Relaxed structures: P3221 SiO2(10-11) on Cmcm CsCuO(100)

3 cells of SiO2(10-11) on 2 of CsCuO(100), with [01-1-1] along [001]; the film is strained by +4.2% and −3.6% in the plane and +0.2% along its normal. The learned potential PET-MAD placed the film on the substrate, for up to three pairs of terminations. DFT then relaxed up to 6 Å on each side of the interface, with the rest of the substrate held and the rest of the film rigid, and the same atoms of each slab alone.

The interface (32 Cs, 32 Cu, 140 O and 54 Si atoms), relaxed in r2SCAN+rVV10:
258
Lattice="9.8321 0 0 0 10.2176 0 0 0 56" pbc="T T F"
Cs 1.233 2.037 6.851
Cs 6.149 2.037 6.851
Cs 3.693 8.2 6.857
Cs 8.609 8.2 6.857
O 3.677 3.778 7.008
O 8.593 3.778 7.008
Cu 2.45 5.121 7
Cu 4.91 5.117 7
Cu 7.366 5.121 7
Cu 9.826 5.117 7
O 1.221 6.461 7.007
O 6.137 6.461 7.007
Cu 0 0.002 9.79
Cu 2.457 0.006 9.79
Cu 4.916 0.002 9.79
Cu 7.373 0.006 9.79
O 1.227 1.343 9.783
O 6.143 1.343 9.783
O 3.684 8.884 9.79
O 8.6 8.884 9.79
Cs 3.691 3.24 9.932
Cs 8.607 3.24 9.932
Cs 1.236 6.99 9.935
Cs 6.153 6.99 9.935
Cs 1.229 1.838 12.891
Cs 6.145 1.838 12.891
O 3.687 3.764 12.891
O 8.603 3.764 12.891
Cu 0 5.109 12.891
Cu 2.458 5.109 12.891
Cu 4.916 5.109 12.891
Cu 7.374 5.109 12.891
O 1.229 6.453 12.891
O 6.145 6.453 12.891
Cs 3.687 8.38 12.891
Cs 8.603 8.38 12.891
Cu 0 0 15.894
Cu 2.458 0 15.894
Cu 4.916 0 15.894
Cu 7.374 0 15.894
O 1.229 1.344 15.894
O 6.145 1.344 15.894
Cs 3.687 3.271 15.894
Cs 8.603 3.271 15.894
Cs 1.229 6.947 15.894
Cs 6.145 6.947 15.894
O 3.687 8.873 15.894
O 8.603 8.873 15.894
Cs 1.229 1.838 18.897
Cs 6.145 1.838 18.897
O 3.687 3.764 18.897
O 8.603 3.764 18.897
Cu 0 5.109 18.897
Cu 2.458 5.109 18.897
Cu 4.916 5.109 18.897
Cu 7.374 5.109 18.897
O 1.229 6.453 18.897
O 6.145 6.453 18.897
Cs 3.687 8.38 18.897
Cs 8.603 8.38 18.897
Cu 0 0 21.901
Cu 2.458 0 21.901
Cu 4.916 0 21.901
Cu 7.374 0 21.901
O 1.229 1.344 21.901
O 6.145 1.344 21.901
Cs 3.687 3.271 21.901
Cs 8.603 3.271 21.901
Cs 1.229 6.947 21.901
Cs 6.145 6.947 21.901
O 3.687 8.873 21.901
O 8.603 8.873 21.901
O 8.554 4.016 24.675
Cs 1.161 1.956 24.829
Cs 6.099 2.009 24.761
Cs 3.664 8.492 24.843
O 3.585 3.913 24.908
Cu 7.299 5.312 24.862
Cu 9.772 5.336 24.88
Cu 4.828 5.236 24.98
Cu 2.379 5.267 24.996
O 6.035 6.592 25.036
Cs 8.443 8.631 24.959
O 1.183 6.633 25.108
O 5.325 10.199 26.776
O 9.32 0.483 26.943
Cs 8.546 3.356 27.589
Cu 3.866 10.154 27.789
Cu 0.94 0.177 27.922
Cu 5.873 1.304 27.905
Cs 5.908 7.379 27.998
Cs 3.156 3.588 28.065
Cs 0.946 6.8 28.126
Cu 8.22 10.178 28.275
O 6.052 2.9 28.902
O 2.457 10.028 28.942
O 0.551 3.487 29.614
O 3.428 6.177 29.579
O 7.158 9.547 29.655
Si 5.778 2.571 30.429
O 7.609 5.534 30.483
Si 2.434 9.534 30.472
O 4.261 1.992 30.574
O 1.012 8.734 30.604
Si 3.742 6.865 30.947
O 3.609 8.506 30.886
Si 7.272 0.035 31.072
O 6.871 1.607 31.106
Si 0.674 3.601 31.156
O 5.736 3.913 31.42
O 5.332 6.607 31.43
O 2.366 0.556 31.533
Si 6.311 5.376 31.484
O 0.221 5.167 31.624
Si 8.709 5.965 31.604
Si 3.15 1.959 31.744
O 2.193 3.258 31.689
O 8.849 7.528 31.681
O 8.807 10.147 31.659
Si 9.755 8.868 31.778
O 9.534 2.756 32.176
O 6.314 9.556 32.2
O 2.925 6.333 32.263
O 7.415 5.644 32.858
O 3.911 1.991 33.167
O 0.682 8.85 33.188
Si 9.417 2.23 33.682
Si 2.893 5.677 33.719
Si 6.123 9.092 33.707
O 7.974 1.551 33.889
O 1.49 4.926 33.947
O 4.692 8.372 33.871
O 0.775 1.182 34.035
O 4.08 4.575 33.955
O 7.296 8.005 34.078
Si 4.241 3.006 34.373
Si 7.538 6.467 34.412
Si 0.993 9.845 34.413
O 6.129 0.062 34.815
O 5.779 2.739 34.82
O 9.42 3.445 34.784
O 9.059 6.085 34.756
O 2.915 6.835 34.866
O 2.513 9.54 34.862
Si 6.823 1.508 35.009
Si 0.302 4.866 35.011
Si 3.555 8.309 35.014
O 3.229 2.628 35.576
O 6.507 6.034 35.576
O 9.784 9.44 35.576
O 7.465 1.62 36.487
O 0.91 5.026 36.487
O 4.187 8.432 36.487
Si 3.124 1.968 37.041
Si 6.401 5.374 37.041
Si 9.679 8.78 37.041
O 4.252 0.807 37.209
O 1.651 1.34 37.188
O 7.53 4.213 37.209
O 4.928 4.745 37.188
O 0.975 7.619 37.209
O 8.205 8.151 37.188
Si 7.748 2.675 37.678
Si 1.194 6.081 37.678
Si 4.471 9.487 37.678
O 9.264 2.395 38.16
O 3.228 3.115 38.186
O 2.709 5.801 38.16
O 6.506 6.521 38.186
O 5.986 9.206 38.16
O 9.783 9.927 38.186
Si 0.525 1.213 38.34
Si 3.803 4.619 38.34
Si 7.08 8.024 38.34
O 6.74 2.386 38.905
O 0.185 5.792 38.905
O 3.463 9.198 38.905
O 1.143 1.378 39.816
O 4.42 4.784 39.816
O 7.698 8.19 39.816
Si 6.634 1.726 40.369
Si 0.08 5.132 40.369
Si 3.357 8.538 40.369
O 7.763 0.565 40.537
O 5.161 1.097 40.516
O 1.208 3.971 40.537
O 8.438 4.503 40.516
O 4.486 7.377 40.537
O 1.884 7.909 40.516
Si 1.427 2.432 41.006
Si 4.704 5.838 41.006
Si 7.982 9.244 41.006
O 2.942 2.152 41.488
O 6.739 2.873 41.514
O 6.219 5.558 41.488
O 0.184 6.279 41.514
O 9.497 8.964 41.488
O 3.462 9.685 41.514
Si 4.036 0.97 41.669
Si 7.313 4.376 41.669
Si 0.759 7.782 41.669
O 0.418 2.143 42.233
O 3.696 5.549 42.233
O 6.973 8.955 42.233
O 4.654 1.135 43.144
O 7.931 4.541 43.144
O 1.376 7.947 43.144
O 8.622 0.944 43.737
Si 0.313 1.484 43.698
O 2.067 4.35 43.737
Si 3.59 4.89 43.698
O 5.345 7.756 43.737
Si 6.868 8.296 43.698
O 1.441 0.322 43.866
O 4.719 3.728 43.866
O 7.996 7.134 43.866
Si 4.852 2.16 44.383
Si 8.129 5.565 44.383
Si 1.575 8.971 44.383
O 0.436 2.666 44.807
O 3.713 6.072 44.807
O 6.991 9.478 44.807
Si 7.583 0.759 44.96
O 6.346 1.834 44.984
Si 1.028 4.165 44.96
O 9.624 5.24 44.984
Si 4.305 7.571 44.96
O 3.069 8.646 44.984
O 3.703 1.876 45.509
O 6.98 5.282 45.509
O 0.425 8.688 45.509
O 8.512 0.943 46.276
O 1.957 4.349 46.276
O 5.235 7.755 46.276
O 1.491 1.118 46.865
O 4.768 4.523 46.865
O 8.046 7.929 46.865
Si 3.075 1.495 46.973
Si 6.353 4.901 46.973
Si 9.63 8.307 46.973
Si 9.777 0.902 47.347
Si 3.222 4.308 47.347
Si 6.5 7.714 47.347
O 3.995 0.312 47.585
O 7.272 3.718 47.585
O 0.718 7.124 47.585
O 3.197 2.799 47.93
O 6.474 6.205 47.93
O 9.752 9.61 47.93
O 9.252 2.086 48.339
O 2.697 5.492 48.339
O 5.974 8.898 48.339
Si 7.659 2.424 48.421
Si 1.104 5.83 48.421
Si 4.381 9.235 48.421
O 6.636 1.576 49.161
O 0.081 4.982 49.161
O 3.358 8.388 49.161

The strained slab of P3221 SiO2(10-11) alone (108 O and 54 Si atoms), relaxed in r2SCAN+rVV10:
162
Lattice="9.8321 0 0 0 10.2176 0 0 0 33.6" pbc="T T F"
O 0.207 2.808 7.089
O 6.653 9.242 7.337
O 4.462 6.366 7.461
O 4.079 2.372 7.817
O 7.366 6.138 7.833
O 0.896 9.152 7.913
Si 5.558 2.731 8.242
Si 5.844 5.894 8.237
O 6.677 1.67 8.296
Si 0.344 3.529 8.425
O 5.81 4.254 8.478
Si 6.932 10.204 8.489
O 9.704 5.115 8.616
O 3.387 8.638 8.738
Si 3.943 7.117 8.849
Si 2.096 9.55 8.906
O 1.935 3.519 9.045
Si 8.495 6.048 9.012
Si 9.528 9.013 9.006
O 2.425 0.852 9.101
Si 2.99 2.355 9.056
O 8.499 10.192 9.095
O 9.067 7.539 9.268
O 5.394 6.776 9.565
O 9.361 2.879 9.711
O 2.802 6.346 9.686
O 6.056 9.975 9.86
O 4.012 2.482 10.345
O 0.933 9.291 10.288
O 7.681 5.697 10.415
Si 9.262 2.394 11.193
Si 2.7 5.781 11.193
Si 6.025 9.199 11.241
O 7.875 1.586 11.347
O 1.273 5.063 11.316
O 4.578 8.48 11.331
O 7.221 8.126 11.495
O 0.673 1.38 11.57
O 3.926 4.781 11.562
Si 4.213 3.208 11.802
Si 7.549 6.565 11.805
Si 0.967 10.056 11.85
O 5.723 2.829 12.237
O 9.232 3.605 12.291
O 2.675 7.024 12.253
O 2.474 9.708 12.285
O 6.018 0.115 12.417
O 9.037 6.342 12.435
Si 6.727 1.563 12.465
Si 0.152 5.022 12.471
Si 3.456 8.415 12.465
O 3.224 2.696 12.974
O 6.501 6.101 12.974
O 9.778 9.507 12.974
O 7.459 1.687 13.885
O 0.904 5.093 13.885
O 4.181 8.499 13.885
Si 3.118 2.036 14.438
Si 6.396 5.442 14.438
Si 9.673 8.848 14.438
O 4.247 0.875 14.606
O 1.645 1.407 14.585
O 7.524 4.28 14.606
O 4.922 4.813 14.585
O 0.969 7.686 14.606
O 8.2 8.219 14.585
Si 7.743 2.742 15.075
Si 1.188 6.148 15.075
Si 4.465 9.554 15.075
O 9.258 2.462 15.557
O 3.223 3.183 15.583
O 2.703 5.868 15.557
O 6.5 6.588 15.583
O 5.981 9.274 15.557
O 9.777 9.994 15.583
Si 0.52 1.28 15.738
Si 3.797 4.686 15.738
Si 7.074 8.092 15.738
O 6.734 2.453 16.302
O 0.18 5.859 16.302
O 3.457 9.265 16.302
O 1.137 1.445 17.213
O 4.415 4.851 17.213
O 7.692 8.257 17.213
Si 6.629 1.793 17.767
Si 0.074 5.199 17.767
Si 3.352 8.605 17.767
O 7.757 0.632 17.935
O 5.155 1.165 17.914
O 1.203 4.038 17.935
O 8.433 4.571 17.914
O 4.48 7.444 17.935
O 1.878 7.976 17.914
Si 1.421 2.5 18.404
Si 4.699 5.906 18.404
Si 7.976 9.312 18.404
O 2.936 2.22 18.886
O 6.733 2.94 18.911
O 6.214 5.625 18.886
O 0.179 6.346 18.911
O 9.491 9.031 18.886
O 3.456 9.752 18.911
Si 4.03 1.038 19.066
Si 7.308 4.443 19.066
Si 0.753 7.849 19.066
O 0.413 2.211 19.63
O 3.69 5.617 19.63
O 6.968 9.023 19.63
O 4.648 1.203 20.542
O 7.925 4.609 20.542
O 1.371 8.014 20.542
O 8.617 1.011 21.134
Si 0.307 1.551 21.095
O 2.062 4.417 21.134
Si 3.585 4.957 21.095
O 5.339 7.823 21.134
Si 6.862 8.363 21.095
O 1.436 0.39 21.263
O 4.713 3.796 21.263
O 7.991 7.202 21.263
Si 4.846 2.227 21.78
Si 8.124 5.633 21.78
Si 1.569 9.039 21.78
O 0.43 2.734 22.204
O 3.708 6.14 22.204
O 6.985 9.545 22.204
Si 7.577 0.826 22.358
O 6.341 1.901 22.382
Si 1.022 4.232 22.358
O 9.618 5.307 22.382
Si 4.3 7.638 22.358
O 3.063 8.713 22.382
O 3.697 1.943 22.907
O 6.975 5.349 22.907
O 0.42 8.755 22.907
O 8.507 1.01 23.674
O 1.952 4.416 23.674
O 5.229 7.822 23.674
O 1.485 1.185 24.263
O 4.763 4.591 24.263
O 8.04 7.997 24.263
Si 3.07 1.562 24.37
Si 6.347 4.968 24.37
Si 9.625 8.374 24.37
Si 9.771 0.969 24.745
Si 3.217 4.375 24.745
Si 6.494 7.781 24.745
O 3.989 0.38 24.982
O 7.267 3.785 24.982
O 0.712 7.191 24.982
O 3.191 2.866 25.328
O 6.469 6.272 25.328
O 9.746 9.678 25.328
O 9.246 2.153 25.736
O 2.692 5.559 25.736
O 5.969 8.965 25.736
Si 7.653 2.491 25.819
Si 1.098 5.897 25.819
Si 4.376 9.303 25.819
O 6.63 1.643 26.558
O 0.075 5.049 26.558
O 3.353 8.455 26.558

The interface (32 Cs, 32 Cu, 140 O and 54 Si atoms), relaxed in r2SCAN+rVV10:
258
Lattice="9.8321 0 0 0 10.2176 0 0 0 57.6" pbc="T T F"
Cs 1.233 2.037 6.835
Cs 6.149 2.037 6.835
Cs 3.693 8.2 6.84
Cs 8.609 8.2 6.84
O 3.677 3.778 6.991
O 8.593 3.778 6.991
Cu 2.45 5.121 6.983
Cu 4.91 5.117 6.983
Cu 7.366 5.121 6.983
Cu 9.826 5.117 6.983
O 1.221 6.461 6.99
O 6.137 6.461 6.99
Cu 0 0.002 9.773
Cu 2.457 0.006 9.773
Cu 4.916 0.002 9.773
Cu 7.373 0.006 9.773
O 1.227 1.343 9.767
O 6.143 1.343 9.767
O 3.684 8.884 9.774
O 8.6 8.884 9.774
Cs 3.691 3.24 9.915
Cs 8.607 3.24 9.915
Cs 1.236 6.99 9.918
Cs 6.153 6.99 9.918
Cs 1.229 1.838 12.874
Cs 6.145 1.838 12.874
O 3.687 3.764 12.874
O 8.603 3.764 12.874
Cu 0 5.109 12.874
Cu 2.458 5.109 12.874
Cu 4.916 5.109 12.874
Cu 7.374 5.109 12.874
O 1.229 6.453 12.874
O 6.145 6.453 12.874
Cs 3.687 8.38 12.874
Cs 8.603 8.38 12.874
Cu 0 0 15.877
Cu 2.458 0 15.877
Cu 4.916 0 15.877
Cu 7.374 0 15.877
O 1.229 1.344 15.877
O 6.145 1.344 15.877
Cs 3.687 3.271 15.877
Cs 8.603 3.271 15.877
Cs 1.229 6.947 15.877
Cs 6.145 6.947 15.877
O 3.687 8.873 15.877
O 8.603 8.873 15.877
Cs 1.229 1.838 18.881
Cs 6.145 1.838 18.881
O 3.687 3.764 18.881
O 8.603 3.764 18.881
Cu 0 5.109 18.881
Cu 2.458 5.109 18.881
Cu 4.916 5.109 18.881
Cu 7.374 5.109 18.881
O 1.229 6.453 18.881
O 6.145 6.453 18.881
Cs 3.687 8.38 18.881
Cs 8.603 8.38 18.881
Cu 0 0 21.884
Cu 2.458 0 21.884
Cu 4.916 0 21.884
Cu 7.374 0 21.884
O 1.229 1.344 21.884
O 6.145 1.344 21.884
Cs 3.687 3.271 21.884
Cs 8.603 3.271 21.884
Cs 1.229 6.947 21.884
Cs 6.145 6.947 21.884
O 3.687 8.873 21.884
O 8.603 8.873 21.884
O 1.236 6.38 24.838
Cs 8.616 8.276 24.782
Cs 1.232 1.838 24.925
Cs 6.15 1.852 24.877
O 3.713 3.749 24.923
Cu 0.009 5.051 24.93
Cu 2.477 5.067 24.879
Cu 4.932 5.085 24.95
Cs 3.743 8.344 24.937
O 8.599 3.738 25.006
Cu 7.384 5.077 24.977
O 6.162 6.413 24.961
O 8.446 8.979 27.513
Cu 7.194 0.02 27.707
Cu 9.631 0.084 27.706
O 5.951 1.302 27.787
O 0.956 1.434 27.802
Cs 1.254 7.074 27.833
O 3.433 8.973 27.791
Cu 4.733 10.196 27.837
Cu 2.227 0.125 28.004
Cs 3.623 3.171 28.068
Cs 6.413 6.921 28.133
Cs 8.277 3.26 28.187
O 5.847 4.374 29.852
O 9.217 7.057 29.882
O 2.867 0.914 29.978
Si 2.132 0.651 31.298
Si 5.329 4.05 31.264
Si 8.629 7.289 31.276
O 0.638 10.191 31.333
O 3.825 3.397 31.365
O 7.093 6.726 31.429
O 8.436 8.752 32.037
O 6.307 2.986 32.146
O 1.837 1.961 32.296
O 5.112 5.305 32.342
O 3.011 9.843 32.325
O 8.303 1.172 32.402
Si 9.286 10.053 32.381
Si 2.714 3.276 32.493
O 1.759 4.634 32.5
O 9.532 6.475 32.455
Si 5.971 6.633 32.539
O 5.017 7.982 32.526
Si 6.922 1.777 32.912
Si 0.377 5.207 33.043
Si 3.638 8.607 33.014
O 5.872 0.619 33.362
O 9.169 4.012 33.384
O 2.582 7.437 33.413
O 0.003 9.942 33.938
O 3.374 3.183 33.989
O 6.637 6.552 34.026
O 7.384 2.461 34.636
O 0.864 5.832 34.726
O 4.128 9.259 34.697
Si 8.922 3.219 34.762
Si 2.385 6.642 34.797
Si 5.66 10.058 34.756
O 0.233 2.141 35.036
O 3.545 5.59 35.085
O 6.812 8.991 35.052
Si 0.402 0.538 35.256
Si 3.73 3.991 35.314
Si 7.005 7.399 35.319
O 1.95 0.227 35.679
O 5.267 3.682 35.745
O 8.546 7.084 35.746
O 5.562 0.975 35.913
O 8.834 4.358 35.923
Si 6.253 2.444 36.004
Si 9.506 5.832 36.027
O 2.289 7.768 35.958
Si 2.956 9.248 36.018
O 9.29 0.183 36.521
O 2.735 3.589 36.521
O 6.013 6.995 36.521
O 6.971 2.581 37.433
O 0.416 5.987 37.433
O 3.693 9.393 37.433
Si 2.63 2.929 37.986
Si 5.907 6.335 37.986
Si 9.185 9.741 37.986
O 1.157 2.3 38.133
O 4.434 5.706 38.133
O 7.711 9.112 38.133
O 3.758 1.768 38.154
O 7.036 5.174 38.154
O 0.481 8.58 38.154
Si 3.977 0.23 38.623
Si 7.254 3.635 38.623
Si 0.7 7.041 38.623
O 9.289 0.67 39.131
O 8.77 3.355 39.105
O 2.734 4.076 39.131
O 2.215 6.761 39.105
O 6.012 7.482 39.131
O 5.492 10.167 39.105
Si 0.032 2.173 39.285
Si 3.309 5.579 39.285
Si 6.586 8.985 39.285
O 6.246 3.347 39.85
O 9.523 6.752 39.85
O 2.969 10.158 39.85
O 0.649 2.338 40.761
O 3.926 5.744 40.761
O 7.204 9.15 40.761
Si 6.141 2.687 41.314
Si 9.418 6.093 41.314
Si 2.863 9.499 41.314
O 7.269 1.526 41.482
O 4.667 2.058 41.461
O 0.714 4.931 41.482
O 7.944 5.464 41.461
O 3.992 8.337 41.482
O 1.39 8.87 41.461
Si 0.933 3.393 41.951
Si 4.21 6.799 41.951
Si 7.488 10.205 41.951
O 2.448 3.113 42.433
O 5.726 6.519 42.433
O 9.003 9.925 42.433
O 2.968 0.428 42.459
O 6.245 3.833 42.459
O 9.522 7.239 42.459
Si 3.542 1.931 42.614
Si 6.819 5.337 42.614
Si 0.265 8.743 42.614
O 9.757 3.104 43.178
O 3.202 6.51 43.178
O 6.479 9.916 43.178
O 4.16 2.096 44.089
O 7.437 5.502 44.089
O 0.882 8.908 44.089
Si 9.651 2.444 44.643
Si 3.096 5.85 44.643
Si 6.374 9.256 44.643
O 8.19 1.759 44.733
O 1.635 5.165 44.733
O 4.912 8.571 44.733
O 0.948 1.283 44.811
O 4.225 4.689 44.811
O 7.502 8.095 44.811
Si 4.449 3.146 45.273
Si 7.726 6.552 45.273
Si 1.172 9.958 45.273
O 6.015 2.914 45.619
O 9.292 6.32 45.619
O 2.737 9.726 45.619
O 6.432 0.185 45.942
Si 7.081 1.779 45.901
O 9.71 3.591 45.942
Si 0.526 5.185 45.901
O 3.155 6.996 45.942
Si 3.804 8.591 45.901
O 3.546 2.795 46.535
O 6.823 6.201 46.535
O 0.269 9.607 46.535
O 7.859 2.053 47.274
O 1.304 5.459 47.274
O 4.581 8.864 47.274
Si 8.959 3.157 47.696
Si 2.404 6.563 47.696
Si 5.681 9.969 47.696
O 5.094 1.201 47.987
Si 3.715 2.152 48.039
O 8.371 4.607 47.987
Si 6.992 5.558 48.039
O 1.817 8.013 47.987
Si 0.438 8.964 48.039
O 2.488 1.167 48.281
O 5.766 4.572 48.281
O 9.043 7.978 48.281
O 0.303 2.555 48.501
O 3.58 5.961 48.501
O 6.857 9.367 48.501
O 3.741 3.336 49.09
O 7.019 6.742 49.09
O 0.464 10.148 49.09
Si 1.217 1.367 49.344
Si 4.494 4.773 49.344
Si 7.772 8.179 49.344
O 1.514 1.804 50.786
O 4.791 5.21 50.786
O 8.068 8.616 50.786
